Relaxed surfaces of Sr2Ru3O8 (C2/m)

Miller indices refer to the conventional cell with roughly a = 11.5 Å, b = 6.4 Å, c = 5.3 Å, beta = 110.6°. A slab's termination, or an adsorbate's site, needn't be the most stable one. Unless it was free, the lattice is the bulk crystal's, which may come from another functional.

A (31-1) slab (64 O, 24 Ru and 16 Sr atoms), relaxed in r2SCAN:
104
Lattice="10.5393 0 0 1.7765 10.9794 0 0 0 27.0676" pbc="T T F"
O 6.6 1.545 7.79
O 2.218 7.035 7.789
O 5.27 4.258 7.89
O 11.429 9.748 7.89
Ru 5.013 2.363 8.227
O 3.018 2.589 8.244
Ru 11.171 7.853 8.227
O 9.176 8.079 8.244
O 4.219 0.454 8.539
O 10.377 5.943 8.539
Sr 2.013 4.759 8.815
Sr 8.171 10.249 8.815
Sr 8.58 2.367 8.878
Sr 4.199 7.857 8.878
Ru 2.41 0.923 8.957
Ru 8.568 6.413 8.957
O 0.326 1.429 9.207
O 6.484 6.918 9.207
O 7.811 4.635 9.389
O 3.43 10.125 9.389
Ru 5.846 4.959 9.592
Ru 12.004 10.449 9.591
O 5.524 3.054 9.944
O 11.682 8.544 9.944
O 8.379 0.112 10.037
O 3.997 5.602 10.037
O 2.35 1.372 10.828
O 8.508 6.862 10.828
O 0.973 3.999 10.897
O 7.131 9.489 10.897
Ru 0.552 2.091 11.178
Ru 6.71 7.58 11.178
O 9.154 2.377 11.342
O 4.772 7.867 11.342
O 10.45 0.159 11.588
O 6.069 5.649 11.588
Sr 4.4 2.132 11.921
Sr 10.558 7.622 11.921
Ru 8.501 0.581 11.954
Sr 8.249 4.538 11.994
Ru 4.119 6.071 11.955
Sr 3.867 10.028 11.994
O 6.576 1.042 12.331
O 2.194 6.532 12.331
O 3.435 4.274 12.559
O 9.593 9.764 12.559
Ru 1.506 4.594 12.693
Ru 7.664 10.084 12.693
O 1.108 2.695 12.967
O 7.266 8.185 12.968
O 10.264 5.332 13.113
O 5.882 10.822 13.113
O 8.646 1.027 13.884
O 4.265 6.516 13.884
O 7.262 3.664 14.03
O 2.881 9.153 14.03
Ru 6.865 1.765 14.304
Ru 2.483 7.255 14.304
O 4.935 2.085 14.438
O 11.093 7.574 14.438
O 1.795 5.317 14.666
O 7.953 10.806 14.666
Ru 4.251 0.288 15.043
Sr 10.661 1.821 15.003
Ru 10.409 5.778 15.043
Sr 6.28 7.31 15.003
Sr 3.97 4.226 15.076
Sr 10.129 9.716 15.076
O 2.302 0.71 15.409
O 8.459 6.2 15.409
O 9.756 3.981 15.655
O 5.375 9.471 15.655
Ru 7.818 4.268 15.819
Ru 3.437 9.758 15.819
O 7.397 2.359 16.1
O 3.016 7.849 16.1
O 6.021 4.986 16.17
O 12.179 10.476 16.17
O 4.373 0.757 16.961
O 10.531 6.247 16.96
O 2.846 3.304 17.054
O 9.004 8.794 17.053
Ru 2.525 1.4 17.406
Ru 8.683 6.89 17.406
O 0.56 1.723 17.608
O 6.717 7.213 17.608
O 8.044 4.93 17.79
O 3.663 10.419 17.79
Ru 5.961 5.435 18.04
Ru 12.119 10.925 18.04
Sr 10.33 3.992 18.119
Sr 5.948 9.481 18.12
Sr 6.358 1.6 18.183
Sr 1.976 7.089 18.183
O 8.533 0.415 18.458
O 4.151 5.905 18.458
O 5.352 3.769 18.753
Ru 3.357 3.996 18.77
O 11.51 9.259 18.753
Ru 9.515 9.486 18.77
O 3.099 2.1 19.108
O 9.258 7.59 19.107
O 1.771 4.813 19.208
O 7.929 10.303 19.208

A (111) slab (64 O, 24 Ru and 16 Sr atoms), relaxed in r2SCAN:
104
Lattice="6.5703 0 0 2.8336 16.2542 0 0 0 28.8627" pbc="T T F"
O 2.091 6.505 8.238
O 3.508 14.632 8.238
O 1.82 3.487 8.692
O 3.237 11.614 8.692
O 6.032 4.966 8.817
O 7.449 13.093 8.817
O 2.162 0.808 8.894
O 3.578 8.935 8.894
Sr 4.315 3.258 9.028
Sr 5.732 11.386 9.028
Ru 0.378 0.076 9.094
Ru 1.795 8.203 9.094
Ru 1.226 5.198 9.37
Ru 2.643 13.325 9.37
Sr 4.735 6.921 9.728
Sr 6.152 15.048 9.728
O 6.03 1.649 9.791
O 7.447 9.776 9.791
Ru 1.313 2.205 10.088
O 7.169 6.991 10.093
Ru 2.73 10.333 10.088
O 8.586 15.118 10.093
O 3.081 5.242 10.282
O 4.498 13.369 10.282
O 3.116 2.541 11.025
O 0.941 4.027 11.033
O 4.532 10.668 11.025
O 2.358 12.154 11.033
O 1.084 1.284 11.942
O 2.5 9.411 11.942
Ru 2.823 4.375 11.984
Ru 4.24 12.502 11.984
O 4.797 7.649 12.06
O 6.214 15.776 12.06
Sr 7.403 7.658 12.429
Sr 8.82 15.785 12.429
O 4.618 4.849 12.608
O 6.034 12.976 12.608
Ru 2.848 1.378 12.708
Ru 4.265 9.505 12.708
Sr 6.348 3.226 13.132
O 2.502 5.989 13.064
Sr 7.765 11.353 13.132
O 3.919 14.116 13.065
O 2.324 3.183 13.45
O 3.741 11.31 13.45
O 4.679 1.489 13.46
O 6.095 9.617 13.46
Ru 4.322 6.53 13.586
Ru 5.738 14.657 13.586
O 2.563 0.304 14.38
O 3.98 8.431 14.38
O 6.202 6.967 14.483
O 7.619 15.094 14.483
Ru 4.443 0.74 15.277
Ru 5.86 8.867 15.277
O 6.441 4.087 15.413
O 4.087 5.781 15.402
O 7.857 12.214 15.413
O 5.503 13.908 15.402
Sr 2.417 4.045 15.731
Sr 3.834 12.172 15.73
O 6.263 1.281 15.798
O 7.68 9.408 15.798
Ru 5.917 5.892 16.155
Ru 7.334 14.019 16.155
O 4.147 2.421 16.255
O 5.564 10.549 16.255
Sr 2.779 7.74 16.434
Sr 4.196 15.867 16.434
O 5.385 7.748 16.802
O 6.802 15.876 16.802
Ru 5.942 2.895 16.879
O 1.111 5.987 16.921
Ru 7.359 11.023 16.879
O 2.528 14.114 16.921
O 1.253 3.243 17.83
O 5.65 4.729 17.838
O 2.67 11.371 17.829
O 7.066 12.856 17.838
O 5.684 2.028 18.581
O 7.101 10.155 18.581
O 1.596 0.28 18.77
Ru 7.452 5.065 18.774
O 3.013 8.407 18.77
Ru 8.869 13.192 18.774
Sr 4.03 0.35 19.135
O 2.735 5.622 19.072
Sr 5.447 8.477 19.134
O 4.152 13.749 19.072
Ru 0.969 2.073 19.493
Ru 2.386 10.2 19.493
Sr 4.45 4.012 19.834
Ru 1.817 7.195 19.769
Sr 5.866 12.139 19.835
Ru 3.233 15.322 19.769
O 2.733 2.305 20.046
O 6.603 6.463 19.969
O 4.15 10.432 20.045
O 8.02 14.59 19.969
O 6.945 3.784 20.171
O 8.362 11.911 20.171
O 6.674 0.765 20.625
O 8.091 8.892 20.625

A (110) slab (16 O, 6 Ru and 4 Sr atoms, net moment 0.8 μB), relaxed in r2SCAN:
26
Lattice="5.2723 0 0 2.0523 6.2416 0 0 0 25.2291" pbc="T T F"
O 2.224 3.743 7.907
O 4.26 0.345 8.217
Sr 5.218 2.669 8.355
Ru 2.474 5.368 8.589
O 1.427 0.923 9.347
O 4.34 4.78 9.264
Ru 3.183 0.148 9.861
O 7.007 5.563 10.433
O 4.207 1.787 10.493
Ru 0.563 1.01 11.285
Sr 3.263 3.816 11.417
O 4.249 6.224 11.601
O 1.174 2.72 12.043
O 5.29 0.904 13.178
O 4.266 3.65 13.607
Sr 5.238 6.065 13.807
Ru 5.882 2.625 13.932
O 2.253 1.867 14.752
O 1.471 4.304 14.815
Ru 3.251 3.493 15.358
O 5.015 2.687 15.85
O 4.138 5.111 15.943
Ru 5.992 4.501 16.657
Sr 1.196 0.981 16.883
O 2.151 3.309 17.028
O 6.243 6.1 17.382

A (110) slab (16 O, 6 Ru and 4 Sr atoms), relaxed in r2SCAN:
26
Lattice="5.2723 0 0 2.0523 6.2416 0 0 0 25.2291" pbc="T T F"
O 2.259 3.776 7.842
O 4.297 0.327 8.2
Sr 5.251 2.655 8.345
Ru 2.507 5.375 8.567
O 4.36 4.766 9.28
O 1.433 0.948 9.377
Ru 3.197 0.14 9.868
O 7.028 5.57 10.41
O 4.195 1.767 10.477
Ru 0.565 1.006 11.294
Sr 3.258 3.812 11.415
O 4.234 6.225 11.621
O 1.158 2.728 12.045
O 5.278 0.905 13.187
O 4.252 3.649 13.611
Sr 5.229 6.064 13.816
Ru 5.87 2.626 13.936
O 2.24 1.867 14.755
O 1.46 4.304 14.821
Ru 3.239 3.494 15.363
O 5.003 2.688 15.855
O 4.127 5.11 15.95
Ru 5.982 4.5 16.663
Sr 1.185 0.979 16.887
O 2.139 3.307 17.032
O 6.232 6.1 17.385
